Relaxed structures from a DFT study of these cases:
- a 2-atom Au cluster on Al(111)
- a single Au adatom on Al(111)
- a 3-atom Au cluster on Al(111)
- a 4-atom Au cluster on Al(111)
- a 5-atom Au cluster on Al(111)
- a 6-atom Au cluster on Al(111)

They can include metastable forms and reference structures, such as a clean host or a free molecule. Learned potentials proposed many of the starting structures, and made any amorphous part.

A slab (Al64Au5), relaxed in r2SCAN+rVV10 with the first 32 atoms held:
69
Lattice="11.284 0 0 5.642 9.7722 0 0 0 25.4" pbc="T T F"
Al 1.41 0.814 2
Al 4.232 0.814 2
Al 7.052 0.814 2
Al 9.874 0.814 2
Al 2.821 3.257 2
Al 5.642 3.257 2
Al 8.463 3.257 2
Al 11.284 3.257 2
Al 4.232 5.7 2
Al 7.052 5.7 2
Al 9.874 5.7 2
Al 12.694 5.7 2
Al 5.642 8.143 2
Al 8.463 8.143 2
Al 11.284 8.143 2
Al 14.105 8.143 2
Al 2.821 1.629 4.303
Al 5.642 1.629 4.303
Al 8.463 1.629 4.303
Al 11.284 1.629 4.303
Al 4.232 4.072 4.303
Al 7.052 4.072 4.303
Al 9.874 4.072 4.303
Al 12.694 4.072 4.303
Al 5.642 6.515 4.303
Al 8.463 6.515 4.303
Al 11.284 6.515 4.303
Al 14.105 6.515 4.303
Al 7.052 8.958 4.303
Al 9.874 8.958 4.303
Al 12.694 8.958 4.303
Al 15.516 8.958 4.303
Al 5.638 4.884 6.546
Al 1.412 2.444 6.576
Al 4.235 2.442 6.552
Al 7.049 2.423 6.598
Al 9.874 2.474 6.635
Al 8.476 4.893 6.6
Al 11.265 4.896 6.607
Al 14.106 4.89 6.552
Al 7.065 7.338 6.6
Al 9.871 7.328 6.587
Al 12.688 7.33 6.575
Al 15.496 7.337 6.597
Al 5.669 9.757 6.635
Al 8.462 9.751 6.607
Al 11.281 9.767 6.575
Al 14.078 9.757 6.641
Al 9.879 0.818 8.811
Al 4.246 0.833 8.868
Al 1.539 0.898 8.903
Al 2.876 3.289 8.859
Al 5.609 3.264 8.857
Al 8.334 3.313 8.893
Al 11.42 3.327 8.903
Al 4.221 5.669 8.857
Al 7.032 5.689 8.863
Al 12.718 5.704 8.868
Al 5.625 8.004 8.893
Al 11.283 8.143 8.883
Al 6.94 0.771 8.967
Al 9.888 5.789 8.97
Al 8.547 8.112 8.97
Al 14.011 8.068 8.966
Au 8.396 1.608 10.805
Au 9.874 4.069 10.772
Au 15.464 8.91 10.805
Au 7.05 8.96 10.772
Au 11.342 1.662 10.884

A slab (Al64Au5), relaxed in r2SCAN+rVV10 with the first 32 atoms held:
69
Lattice="11.284 0 0 5.642 9.7722 0 0 0 25.4" pbc="T T F"
Al 1.41 0.814 2
Al 4.232 0.814 2
Al 7.052 0.814 2
Al 9.874 0.814 2
Al 2.821 3.257 2
Al 5.642 3.257 2
Al 8.463 3.257 2
Al 11.284 3.257 2
Al 4.232 5.7 2
Al 7.052 5.7 2
Al 9.874 5.7 2
Al 12.694 5.7 2
Al 5.642 8.143 2
Al 8.463 8.143 2
Al 11.284 8.143 2
Al 14.105 8.143 2
Al 2.821 1.629 4.303
Al 5.642 1.629 4.303
Al 8.463 1.629 4.303
Al 11.284 1.629 4.303
Al 4.232 4.072 4.303
Al 7.052 4.072 4.303
Al 9.874 4.072 4.303
Al 12.694 4.072 4.303
Al 5.642 6.515 4.303
Al 8.463 6.515 4.303
Al 11.284 6.515 4.303
Al 14.105 6.515 4.303
Al 7.052 8.958 4.303
Al 9.874 8.958 4.303
Al 12.694 8.958 4.303
Al 15.516 8.958 4.303
Al 5.652 0.006 6.548
Al 2.81 0.007 6.609
Al 11.288 0.022 6.63
Al 1.41 2.443 6.579
Al 4.232 2.441 6.562
Al 9.871 2.442 6.575
Al 7.052 2.453 6.609
Al 2.82 4.886 6.575
Al 5.625 4.876 6.621
Al 8.484 4.879 6.63
Al 11.284 4.886 6.579
Al 7.082 7.347 6.597
Al 9.874 7.316 6.609
Al 12.693 7.331 6.562
Al 15.498 7.32 6.621
Al 14.113 9.768 6.609
Al 7.055 5.705 8.796
Al 5.647 8.144 8.796
Al 4.26 0.828 8.865
Al 7.048 0.812 8.879
Al 9.865 0.891 8.941
Al 5.566 3.187 8.928
Al 8.525 3.212 8.941
Al 2.814 3.264 8.872
Al 11.303 3.269 8.879
Al 12.696 5.692 8.872
Al 14.005 8.114 8.928
Al 8.604 8.225 8.919
Al 11.31 8.162 8.865
Al 1.439 0.933 8.98
Al 4.138 5.647 8.966
Al 9.99 5.667 8.98
Au 7.022 4.055 10.762
Au 8.509 6.515 10.812
Au 15.486 8.94 10.762
Au 7.075 8.999 10.812
Au 5.549 6.461 10.888

A slab (Al64Au5), relaxed in r2SCAN+rVV10 with the first 32 atoms held:
69
Lattice="11.284 0 0 5.642 9.7722 0 0 0 25.4" pbc="T T F"
Al 1.41 0.814 2
Al 4.232 0.814 2
Al 7.052 0.814 2
Al 9.874 0.814 2
Al 2.821 3.257 2
Al 5.642 3.257 2
Al 8.463 3.257 2
Al 11.284 3.257 2
Al 4.232 5.7 2
Al 7.052 5.7 2
Al 9.874 5.7 2
Al 12.694 5.7 2
Al 5.642 8.143 2
Al 8.463 8.143 2
Al 11.284 8.143 2
Al 14.105 8.143 2
Al 2.821 1.629 4.303
Al 5.642 1.629 4.303
Al 8.463 1.629 4.303
Al 11.284 1.629 4.303
Al 4.232 4.072 4.303
Al 7.052 4.072 4.303
Al 9.874 4.072 4.303
Al 12.694 4.072 4.303
Al 5.642 6.515 4.303
Al 8.463 6.515 4.303
Al 11.284 6.515 4.303
Al 14.105 6.515 4.303
Al 7.052 8.958 4.303
Al 9.874 8.958 4.303
Al 12.694 8.958 4.303
Al 15.516 8.958 4.303
Al 0.018 0.005 6.593
Al 2.821 0.01 6.585
Al 8.423 0.009 6.586
Al 12.679 2.438 6.634
Al 4.231 2.456 6.564
Al 7.062 2.451 6.611
Al 9.877 2.471 6.639
Al 2.832 4.895 6.574
Al 5.64 4.9 6.587
Al 8.469 4.903 6.57
Al 11.284 4.879 6.582
Al 4.256 7.315 6.588
Al 7.058 7.345 6.576
Al 9.888 7.345 6.598
Al 12.671 7.338 6.6
Al 11.286 9.761 6.617
Al 9.833 0.784 8.783
Al 14.118 8.072 8.781
Al 4.217 0.837 8.88
Al 6.929 0.861 8.928
Al 2.844 3.272 8.874
Al 5.634 3.289 8.891
Al 8.453 3.397 8.926
Al 7.078 5.729 8.866
Al 9.893 5.72 8.893
Al 12.687 5.679 8.869
Al 8.494 8.148 8.897
Al 5.737 8.17 8.898
Al 1.515 0.804 8.974
Al 11.31 3.303 8.998
Al 4.254 5.641 8.971
Al 11.232 8.113 9.052
Au 11.218 1.469 10.788
Au 8.37 1.787 10.787
Au 4.271 7.383 10.777
Au 12.872 8.879 10.817
Au 15.198 9.588 12.261

A slab (Al64Au5), relaxed in r2SCAN+rVV10 with the first 32 atoms held:
69
Lattice="11.284 0 0 5.642 9.7722 0 0 0 25.4" pbc="T T F"
Al 1.41 0.814 2
Al 4.232 0.814 2
Al 7.052 0.814 2
Al 9.874 0.814 2
Al 2.821 3.257 2
Al 5.642 3.257 2
Al 8.463 3.257 2
Al 11.284 3.257 2
Al 4.232 5.7 2
Al 7.052 5.7 2
Al 9.874 5.7 2
Al 12.694 5.7 2
Al 5.642 8.143 2
Al 8.463 8.143 2
Al 11.284 8.143 2
Al 14.105 8.143 2
Al 2.821 1.629 4.303
Al 5.642 1.629 4.303
Al 8.463 1.629 4.303
Al 11.284 1.629 4.303
Al 4.232 4.072 4.303
Al 7.052 4.072 4.303
Al 9.874 4.072 4.303
Al 12.694 4.072 4.303
Al 5.642 6.515 4.303
Al 8.463 6.515 4.303
Al 11.284 6.515 4.303
Al 14.105 6.515 4.303
Al 7.052 8.958 4.303
Al 9.874 8.958 4.303
Al 12.694 8.958 4.303
Al 15.516 8.958 4.303
Al 8.461 0.016 6.615
Al 11.286 0.016 6.615
Al 1.409 2.423 6.592
Al 4.232 2.433 6.568
Al 7.054 2.423 6.592
Al 9.874 2.424 6.575
Al 5.652 4.896 6.626
Al 8.459 4.879 6.587
Al 11.288 4.879 6.587
Al 14.096 4.896 6.626
Al 4.232 7.3 6.622
Al 7.064 7.301 6.6
Al 9.874 7.317 6.569
Al 12.684 7.301 6.6
Al 8.447 9.767 6.586
Al 11.301 9.767 6.586
Al 5.704 8.15 8.818
Al 14.045 8.15 8.817
Al 4.232 0.801 8.872
Al 9.874 0.886 8.946
Al 2.818 3.222 8.879
Al 5.646 3.222 8.879
Al 8.462 3.265 8.875
Al 11.286 3.264 8.875
Al 9.874 5.686 8.883
Al 8.494 8.12 8.87
Al 11.255 8.12 8.87
Al 1.487 0.85 9.005
Al 6.978 0.85 9.005
Al 4.232 5.581 8.963
Al 7.137 5.638 9.016
Al 12.611 5.638 9.015
Au 5.702 6.573 10.82
Au 14.047 6.574 10.82
Au 5.712 9.712 10.839
Au 14.035 9.711 10.839
Au 15.516 8.134 12.527

A slab (Al64Au5), relaxed in RPBE with the first 32 atoms held:
69
Lattice="11.4993 0 0 5.7497 9.9587 0 0 0 25.8846" pbc="T T F"
Al 1.437 0.83 2.038
Al 4.313 0.83 2.038
Al 7.187 0.83 2.038
Al 10.062 0.83 2.038
Al 2.875 3.319 2.038
Al 5.75 3.319 2.038
Al 8.624 3.319 2.038
Al 11.499 3.319 2.038
Al 4.313 5.809 2.038
Al 7.187 5.809 2.038
Al 10.062 5.809 2.038
Al 12.936 5.809 2.038
Al 5.75 8.298 2.038
Al 8.625 8.298 2.038
Al 11.499 8.298 2.038
Al 14.374 8.298 2.038
Al 2.875 1.66 4.385
Al 5.75 1.66 4.385
Al 8.625 1.66 4.385
Al 11.499 1.66 4.385
Al 4.313 4.15 4.385
Al 7.187 4.15 4.385
Al 10.062 4.15 4.385
Al 12.936 4.15 4.385
Al 5.75 6.639 4.385
Al 8.625 6.639 4.385
Al 11.499 6.639 4.385
Al 14.374 6.639 4.385
Al 7.187 9.129 4.385
Al 10.062 9.129 4.385
Al 12.936 9.129 4.385
Al 15.812 9.129 4.385
Al 4.316 2.488 6.645
Al 5.748 4.979 6.647
Al 14.374 4.984 6.645
Al 7.194 2.467 6.712
Al 12.927 2.485 6.689
Al 8.642 4.98 6.714
Al 11.472 4.982 6.714
Al 7.197 7.484 6.714
Al 10.053 7.464 6.688
Al 12.931 7.471 6.666
Al 15.795 7.487 6.712
Al 8.613 9.934 6.714
Al 11.498 9.953 6.666
Al 10.061 2.517 6.772
Al 5.773 9.944 6.772
Al 14.351 9.945 6.771
Al 4.32 0.845 8.975
Al 10.065 0.832 9.002
Al 5.711 3.326 8.978
Al 2.927 3.35 8.966
Al 4.298 5.774 8.978
Al 7.168 5.799 8.99
Al 12.953 5.809 8.975
Al 11.489 8.294 9
Al 7.056 0.771 9.113
Al 1.574 0.908 9.077
Al 8.488 3.383 9.068
Al 11.635 3.398 9.077
Al 10.077 5.909 9.137
Al 5.736 8.149 9.068
Al 14.257 8.215 9.113
Al 8.719 8.263 9.137
Au 8.502 1.639 11
Au 10.058 4.18 10.986
Au 15.731 9.034 11
Au 7.21 9.11 10.986
Au 11.57 1.701 11.084

A slab (Al64Au5), relaxed in PBEsol with the first 32 atoms held:
69
Lattice="11.3542 0 0 5.6771 9.833 0 0 0 25.558" pbc="T T F"
Al 1.419 0.819 2.012
Al 4.258 0.819 2.012
Al 7.096 0.819 2.012
Al 9.935 0.819 2.012
Al 2.838 3.277 2.012
Al 5.677 3.277 2.012
Al 8.516 3.277 2.012
Al 11.354 3.277 2.012
Al 4.258 5.735 2.012
Al 7.096 5.735 2.012
Al 9.935 5.735 2.012
Al 12.773 5.735 2.012
Al 5.677 8.194 2.012
Al 8.516 8.194 2.012
Al 11.354 8.194 2.012
Al 14.193 8.194 2.012
Al 2.838 1.639 4.33
Al 5.677 1.639 4.33
Al 8.516 1.639 4.33
Al 11.354 1.639 4.33
Al 4.258 4.097 4.33
Al 7.096 4.097 4.33
Al 9.935 4.097 4.33
Al 12.773 4.097 4.33
Al 5.677 6.556 4.33
Al 8.516 6.556 4.33
Al 11.354 6.556 4.33
Al 14.193 6.556 4.33
Al 7.096 9.014 4.33
Al 9.935 9.014 4.33
Al 12.773 9.014 4.33
Al 15.613 9.014 4.33
Al 7.093 2.436 6.629
Al 1.421 2.459 6.601
Al 4.262 2.457 6.579
Al 5.674 4.915 6.579
Al 8.528 4.924 6.636
Al 11.332 4.928 6.639
Al 14.194 4.921 6.579
Al 7.109 7.382 6.636
Al 9.928 7.371 6.623
Al 12.766 7.375 6.601
Al 15.591 7.383 6.629
Al 8.514 9.808 6.638
Al 11.35 9.827 6.601
Al 9.933 2.493 6.663
Al 5.706 9.815 6.663
Al 14.161 9.815 6.673
Al 9.944 0.825 8.829
Al 4.27 0.833 8.899
Al 1.558 0.91 8.94
Al 2.896 3.311 8.887
Al 5.642 3.282 8.895
Al 8.373 3.336 8.932
Al 11.502 3.353 8.94
Al 4.244 5.703 8.895
Al 7.078 5.726 8.914
Al 12.791 5.74 8.899
Al 5.657 8.042 8.932
Al 11.346 8.19 8.914
Al 6.974 0.765 9.017
Al 9.949 5.828 9.039
Al 14.085 8.116 9.017
Al 8.603 8.16 9.039
Au 8.471 1.611 10.819
Au 9.937 4.06 10.796
Au 7.066 9.034 10.796
Au 15.566 8.989 10.819
Au 11.394 1.662 10.895

A slab (Al64Au5), relaxed in RPBE with the first 32 atoms held:
69
Lattice="11.4993 0 0 5.7497 9.9587 0 0 0 25.8846" pbc="T T F"
Al 1.437 0.83 2.038
Al 4.313 0.83 2.038
Al 7.187 0.83 2.038
Al 10.062 0.83 2.038
Al 2.875 3.319 2.038
Al 5.75 3.319 2.038
Al 8.624 3.319 2.038
Al 11.499 3.319 2.038
Al 4.313 5.809 2.038
Al 7.187 5.809 2.038
Al 10.062 5.809 2.038
Al 12.936 5.809 2.038
Al 5.75 8.298 2.038
Al 8.625 8.298 2.038
Al 11.499 8.298 2.038
Al 14.374 8.298 2.038
Al 2.875 1.66 4.385
Al 5.75 1.66 4.385
Al 8.625 1.66 4.385
Al 11.499 1.66 4.385
Al 4.313 4.15 4.385
Al 7.187 4.15 4.385
Al 10.062 4.15 4.385
Al 12.936 4.15 4.385
Al 5.75 6.639 4.385
Al 8.625 6.639 4.385
Al 11.499 6.639 4.385
Al 14.374 6.639 4.385
Al 7.187 9.129 4.385
Al 10.062 9.129 4.385
Al 12.936 9.129 4.385
Al 15.812 9.129 4.385
Al 2.863 0.007 6.679
Al 8.585 0.003 6.729
Al 11.501 0.005 6.717
Al 4.308 2.499 6.66
Al 7.204 2.486 6.732
Al 5.732 4.994 6.684
Al 8.625 4.985 6.665
Al 11.493 4.963 6.676
Al 14.378 4.989 6.676
Al 4.321 7.456 6.732
Al 7.174 7.488 6.669
Al 10.08 7.484 6.689
Al 12.918 7.492 6.729
Al 11.514 9.943 6.735
Al 10.056 2.506 6.784
Al 12.904 2.473 6.753
Al 4.29 0.847 9.002
Al 10.01 0.774 8.996
Al 2.888 3.327 9.005
Al 5.73 3.351 9.013
Al 7.2 5.838 8.981
Al 10.073 5.829 9.012
Al 12.925 5.789 8.995
Al 14.385 8.205 9.019
Al 8.646 8.296 9.011
Al 1.543 0.815 9.144
Al 7.043 0.891 9.138
Al 8.61 3.469 9.104
Al 4.321 5.733 9.145
Al 5.84 8.327 9.062
Al 11.515 3.368 9.168
Al 11.422 8.255 9.247
Au 11.466 1.53 11.013
Au 8.524 1.856 11.017
Au 4.433 7.461 11.019
Au 13.043 9.066 11.052
Au 15.477 9.752 12.475

A slab (Al64Au5), relaxed in PBEsol with the first 32 atoms held:
69
Lattice="11.3542 0 0 5.6771 9.833 0 0 0 25.558" pbc="T T F"
Al 1.419 0.819 2.012
Al 4.258 0.819 2.012
Al 7.096 0.819 2.012
Al 9.935 0.819 2.012
Al 2.838 3.277 2.012
Al 5.677 3.277 2.012
Al 8.516 3.277 2.012
Al 11.354 3.277 2.012
Al 4.258 5.735 2.012
Al 7.096 5.735 2.012
Al 9.935 5.735 2.012
Al 12.773 5.735 2.012
Al 5.677 8.194 2.012
Al 8.516 8.194 2.012
Al 11.354 8.194 2.012
Al 14.193 8.194 2.012
Al 2.838 1.639 4.33
Al 5.677 1.639 4.33
Al 8.516 1.639 4.33
Al 11.354 1.639 4.33
Al 4.258 4.097 4.33
Al 7.096 4.097 4.33
Al 9.935 4.097 4.33
Al 12.773 4.097 4.33
Al 5.677 6.556 4.33
Al 8.516 6.556 4.33
Al 11.354 6.556 4.33
Al 14.193 6.556 4.33
Al 7.096 9.014 4.33
Al 9.935 9.014 4.33
Al 12.773 9.014 4.33
Al 15.613 9.014 4.33
Al 0.015 0.002 6.63
Al 2.832 0.009 6.612
Al 8.471 0.008 6.618
Al 4.254 2.47 6.592
Al 7.105 2.464 6.645
Al 2.844 4.924 6.605
Al 5.669 4.928 6.616
Al 8.517 4.932 6.596
Al 11.351 4.904 6.609
Al 4.282 7.356 6.622
Al 7.094 7.391 6.604
Al 9.95 7.39 6.626
Al 12.742 7.382 6.633
Al 12.75 2.449 6.672
Al 9.934 2.486 6.681
Al 11.356 9.818 6.652
Al 9.88 0.77 8.835
Al 14.2 8.107 8.812
Al 4.239 0.838 8.918
Al 2.853 3.284 8.915
Al 5.668 3.304 8.933
Al 12.763 5.717 8.914
Al 7.112 5.769 8.903
Al 9.95 5.76 8.925
Al 8.544 8.195 8.928
Al 1.528 0.808 9.033
Al 6.952 0.871 8.984
Al 8.505 3.431 8.976
Al 4.274 5.653 9.016
Al 5.777 8.227 8.957
Al 11.373 3.328 9.059
Al 11.29 8.157 9.135
Au 11.277 1.486 10.815
Au 8.427 1.795 10.81
Au 4.28 7.406 10.794
Au 12.974 8.948 10.84
Au 15.309 9.635 12.218

A slab (Al64Au6), relaxed in r2SCAN+rVV10 with the first 32 atoms held:
70
Lattice="11.284 0 0 5.642 9.7722 0 0 0 25.4" pbc="T T F"
Al 1.41 0.814 2
Al 4.232 0.814 2
Al 7.052 0.814 2
Al 9.874 0.814 2
Al 2.821 3.257 2
Al 5.642 3.257 2
Al 8.463 3.257 2
Al 11.284 3.257 2
Al 4.232 5.7 2
Al 7.052 5.7 2
Al 9.874 5.7 2
Al 12.694 5.7 2
Al 5.642 8.143 2
Al 8.463 8.143 2
Al 11.284 8.143 2
Al 14.105 8.143 2
Al 2.821 1.629 4.303
Al 5.642 1.629 4.303
Al 8.463 1.629 4.303
Al 11.284 1.629 4.303
Al 4.232 4.072 4.303
Al 7.052 4.072 4.303
Al 9.874 4.072 4.303
Al 12.694 4.072 4.303
Al 5.642 6.515 4.303
Al 8.463 6.515 4.303
Al 11.284 6.515 4.303
Al 14.105 6.515 4.303
Al 7.052 8.958 4.303
Al 9.874 8.958 4.303
Al 12.694 8.958 4.303
Al 15.516 8.958 4.303
Al 11.291 9.767 6.541
Al 11.29 0.024 6.628
Al 4.236 2.444 6.551
Al 9.887 2.447 6.597
Al 12.681 2.448 6.605
Al 7.051 2.455 6.592
Al 5.626 4.88 6.612
Al 8.483 4.88 6.619
Al 11.283 4.886 6.579
Al 14.103 4.887 6.567
Al 7.083 7.347 6.593
Al 9.873 7.312 6.609
Al 12.689 7.324 6.565
Al 15.493 7.32 6.63
Al 14.097 9.748 6.577
Al 8.467 9.77 6.579
Al 4.289 0.829 8.849
Al 7.025 0.806 8.848
Al 7.054 5.712 8.786
Al 5.66 8.145 8.809
Al 9.755 0.822 8.864
Al 1.548 0.887 8.905
Al 5.583 3.192 8.911
Al 8.527 3.213 8.924
Al 2.842 3.271 8.86
Al 12.704 5.706 8.872
Al 13.996 8.099 8.947
Al 8.607 8.23 8.921
Al 11.308 8.162 8.865
Al 11.323 3.352 8.958
Al 4.147 5.655 8.951
Al 9.972 5.693 8.967
Au 7.041 4.064 10.748
Au 11.249 1.618 10.752
Au 8.495 6.536 10.812
Au 15.467 8.896 10.798
Au 5.544 6.453 10.88
Au 7.119 8.995 10.882

A slab (Al64Au6), relaxed in r2SCAN+rVV10 with the first 32 atoms held:
70
Lattice="11.284 0 0 5.642 9.7722 0 0 0 25.4" pbc="T T F"
Al 1.41 0.814 2
Al 4.232 0.814 2
Al 7.052 0.814 2
Al 9.874 0.814 2
Al 2.821 3.257 2
Al 5.642 3.257 2
Al 8.463 3.257 2
Al 11.284 3.257 2
Al 4.232 5.7 2
Al 7.052 5.7 2
Al 9.874 5.7 2
Al 12.694 5.7 2
Al 5.642 8.143 2
Al 8.463 8.143 2
Al 11.284 8.143 2
Al 14.105 8.143 2
Al 2.821 1.629 4.303
Al 5.642 1.629 4.303
Al 8.463 1.629 4.303
Al 11.284 1.629 4.303
Al 4.232 4.072 4.303
Al 7.052 4.072 4.303
Al 9.874 4.072 4.303
Al 12.694 4.072 4.303
Al 5.642 6.515 4.303
Al 8.463 6.515 4.303
Al 11.284 6.515 4.303
Al 14.105 6.515 4.303
Al 7.052 8.958 4.303
Al 9.874 8.958 4.303
Al 12.694 8.958 4.303
Al 15.516 8.958 4.303
Al 2.823 0.001 6.545
Al 5.642 0.001 6.546
Al 9.874 7.331 6.545
Al 8.48 0.01 6.601
Al 11.269 0.009 6.601
Al 4.233 2.444 6.571
Al 9.874 2.444 6.584
Al 7.07 2.454 6.601
Al 12.68 2.453 6.601
Al 5.673 4.871 6.636
Al 8.464 4.869 6.601
Al 11.285 4.869 6.601
Al 14.077 4.87 6.637
Al 7.054 7.33 6.571
Al 12.695 7.33 6.571
Al 15.518 7.364 6.636
Al 4.237 0.764 8.847
Al 4.236 5.703 8.827
Al 8.515 8.174 8.848
Al 11.242 8.173 8.847
Al 1.44 0.804 8.868
Al 7.033 0.803 8.866
Al 2.835 3.118 8.893
Al 5.637 3.117 8.892
Al 9.879 5.732 8.868
Al 7.178 5.783 8.893
Al 12.58 5.782 8.894
Al 5.776 8.211 8.893
Al 13.981 8.21 8.893
Al 9.878 0.889 8.951
Al 8.53 3.224 8.951
Al 11.227 3.225 8.956
Au 7.057 4.074 10.766
Au 12.702 4.075 10.77
Au 15.519 8.961 10.766
Au 4.238 4.007 10.871
Au 5.705 6.552 10.869
Au 14.052 6.552 10.871

A slab (Al64Au6), relaxed in r2SCAN+rVV10 with the first 32 atoms held:
70
Lattice="11.284 0 0 5.642 9.7722 0 0 0 25.4" pbc="T T F"
Al 1.41 0.814 2
Al 4.232 0.814 2
Al 7.052 0.814 2
Al 9.874 0.814 2
Al 2.821 3.257 2
Al 5.642 3.257 2
Al 8.463 3.257 2
Al 11.284 3.257 2
Al 4.232 5.7 2
Al 7.052 5.7 2
Al 9.874 5.7 2
Al 12.694 5.7 2
Al 5.642 8.143 2
Al 8.463 8.143 2
Al 11.284 8.143 2
Al 14.105 8.143 2
Al 2.821 1.629 4.303
Al 5.642 1.629 4.303
Al 8.463 1.629 4.303
Al 11.284 1.629 4.303
Al 4.232 4.072 4.303
Al 7.052 4.072 4.303
Al 9.874 4.072 4.303
Al 12.694 4.072 4.303
Al 5.642 6.515 4.303
Al 8.463 6.515 4.303
Al 11.284 6.515 4.303
Al 14.105 6.515 4.303
Al 7.052 8.958 4.303
Al 9.874 8.958 4.303
Al 12.694 8.958 4.303
Al 15.516 8.958 4.303
Al 12.677 7.341 6.535
Al 5.621 0.013 6.591
Al 8.485 0.013 6.628
Al 11.259 0.027 6.593
Al 4.236 2.412 6.562
Al 7.095 2.44 6.586
Al 12.66 2.453 6.593
Al 5.649 4.883 6.562
Al 8.488 4.851 6.586
Al 11.284 4.862 6.628
Al 14.079 4.884 6.575
Al 7.082 7.342 6.562
Al 9.853 7.342 6.59
Al 15.505 7.354 6.576
Al 8.479 9.764 6.635
Al 9.883 2.438 6.686
Al 2.825 3.187 8.749
Al 5.707 8.178 8.749
Al 5.685 3.207 8.754
Al 4.18 5.732 8.818
Al 7.12 5.691 8.754
Al 1.388 0.83 8.862
Al 7.053 0.809 8.869
Al 9.88 5.704 8.868
Al 12.612 5.816 8.857
Al 11.216 8.184 8.875
Al 13.964 8.161 8.859
Al 4.222 0.793 9.112
Al 8.537 3.216 9.115
Al 8.478 8.165 9.11
Al 9.867 0.8 9.159
Al 11.294 3.273 9.16
Au 4.293 2.764 10.81
Au 6.852 4.189 10.784
Au 13.144 4.322 10.757
Au 6.807 7.118 10.809
Au 15.526 8.446 10.758
Au 4.364 5.626 11.319

A slab (Al64Au6), relaxed in RPBE with the first 32 atoms held:
70
Lattice="11.4993 0 0 5.7497 9.9587 0 0 0 25.8846" pbc="T T F"
Al 1.437 0.83 2.038
Al 4.313 0.83 2.038
Al 7.187 0.83 2.038
Al 10.062 0.83 2.038
Al 2.875 3.319 2.038
Al 5.75 3.319 2.038
Al 8.624 3.319 2.038
Al 11.499 3.319 2.038
Al 4.313 5.809 2.038
Al 7.187 5.809 2.038
Al 10.062 5.809 2.038
Al 12.936 5.809 2.038
Al 5.75 8.298 2.038
Al 8.625 8.298 2.038
Al 11.499 8.298 2.038
Al 14.374 8.298 2.038
Al 2.875 1.66 4.385
Al 5.75 1.66 4.385
Al 8.625 1.66 4.385
Al 11.499 1.66 4.385
Al 4.313 4.15 4.385
Al 7.187 4.15 4.385
Al 10.062 4.15 4.385
Al 12.936 4.15 4.385
Al 5.75 6.639 4.385
Al 8.625 6.639 4.385
Al 11.499 6.639 4.385
Al 14.374 6.639 4.385
Al 7.187 9.129 4.385
Al 10.062 9.129 4.385
Al 12.936 9.129 4.385
Al 15.812 9.129 4.385
Al 2.872 0.002 6.642
Al 5.753 0.002 6.643
Al 10.062 7.465 6.643
Al 8.646 0.005 6.71
Al 11.477 0.005 6.711
Al 4.312 2.501 6.686
Al 7.202 2.506 6.711
Al 10.062 2.49 6.691
Al 12.921 2.506 6.71
Al 8.618 4.958 6.71
Al 11.506 4.958 6.71
Al 7.177 7.463 6.686
Al 12.946 7.463 6.686
Al 5.777 4.964 6.777
Al 14.347 4.964 6.776
Al 15.812 7.5 6.777
Al 1.455 0.817 8.981
Al 4.309 0.773 8.965
Al 7.164 0.817 8.982
Al 4.31 5.808 9.021
Al 10.059 5.832 8.982
Al 8.67 8.326 8.966
Al 11.448 8.326 8.966
Al 10.059 0.911 9.117
Al 2.871 3.166 9.065
Al 5.748 3.166 9.066
Al 8.693 3.278 9.118
Al 11.425 3.277 9.115
Al 7.318 5.883 9.067
Al 12.801 5.884 9.065
Al 5.879 8.375 9.067
Al 14.24 8.375 9.066
Au 7.216 4.129 10.984
Au 12.901 4.129 10.982
Au 15.808 9.165 10.984
Au 4.309 4.042 11.07
Au 5.839 6.691 11.07
Au 14.278 6.691 11.07

A slab (Al64Au6), relaxed in PBEsol with the first 32 atoms held:
70
Lattice="11.3542 0 0 5.6771 9.833 0 0 0 25.558" pbc="T T F"
Al 1.419 0.819 2.012
Al 4.258 0.819 2.012
Al 7.096 0.819 2.012
Al 9.935 0.819 2.012
Al 2.838 3.277 2.012
Al 5.677 3.277 2.012
Al 8.516 3.277 2.012
Al 11.354 3.277 2.012
Al 4.258 5.735 2.012
Al 7.096 5.735 2.012
Al 9.935 5.735 2.012
Al 12.773 5.735 2.012
Al 5.677 8.194 2.012
Al 8.516 8.194 2.012
Al 11.354 8.194 2.012
Al 14.193 8.194 2.012
Al 2.838 1.639 4.33
Al 5.677 1.639 4.33
Al 8.516 1.639 4.33
Al 11.354 1.639 4.33
Al 4.258 4.097 4.33
Al 7.096 4.097 4.33
Al 9.935 4.097 4.33
Al 12.773 4.097 4.33
Al 5.677 6.556 4.33
Al 8.516 6.556 4.33
Al 11.354 6.556 4.33
Al 14.193 6.556 4.33
Al 7.096 9.014 4.33
Al 9.935 9.014 4.33
Al 12.773 9.014 4.33
Al 15.613 9.014 4.33
Al 2.837 0.001 6.576
Al 5.678 0.001 6.576
Al 8.533 0.012 6.635
Al 11.337 0.012 6.636
Al 4.258 2.458 6.598
Al 7.115 2.468 6.635
Al 9.935 2.458 6.626
Al 12.755 2.468 6.635
Al 8.517 4.896 6.635
Al 11.353 4.896 6.635
Al 7.097 7.375 6.598
Al 9.935 7.374 6.576
Al 12.773 7.375 6.598
Al 5.709 4.899 6.667
Al 14.161 4.899 6.666
Al 15.612 7.412 6.667
Al 1.441 0.809 8.912
Al 4.259 0.765 8.885
Al 7.077 0.808 8.911
Al 2.85 3.126 8.931
Al 5.667 3.126 8.931
Al 4.258 5.736 8.852
Al 7.224 5.823 8.932
Al 9.936 5.76 8.912
Al 12.648 5.822 8.931
Al 8.565 8.223 8.885
Al 11.307 8.223 8.885
Al 5.816 8.262 8.931
Al 14.056 8.261 8.93
Al 9.936 0.894 9.019
Al 8.58 3.242 9.019
Al 11.291 3.242 9.021
Au 7.065 4.116 10.796
Au 12.807 4.116 10.797
Au 15.612 8.977 10.796
Au 4.259 4.05 10.889
Au 5.719 6.58 10.888
Au 14.152 6.58 10.889
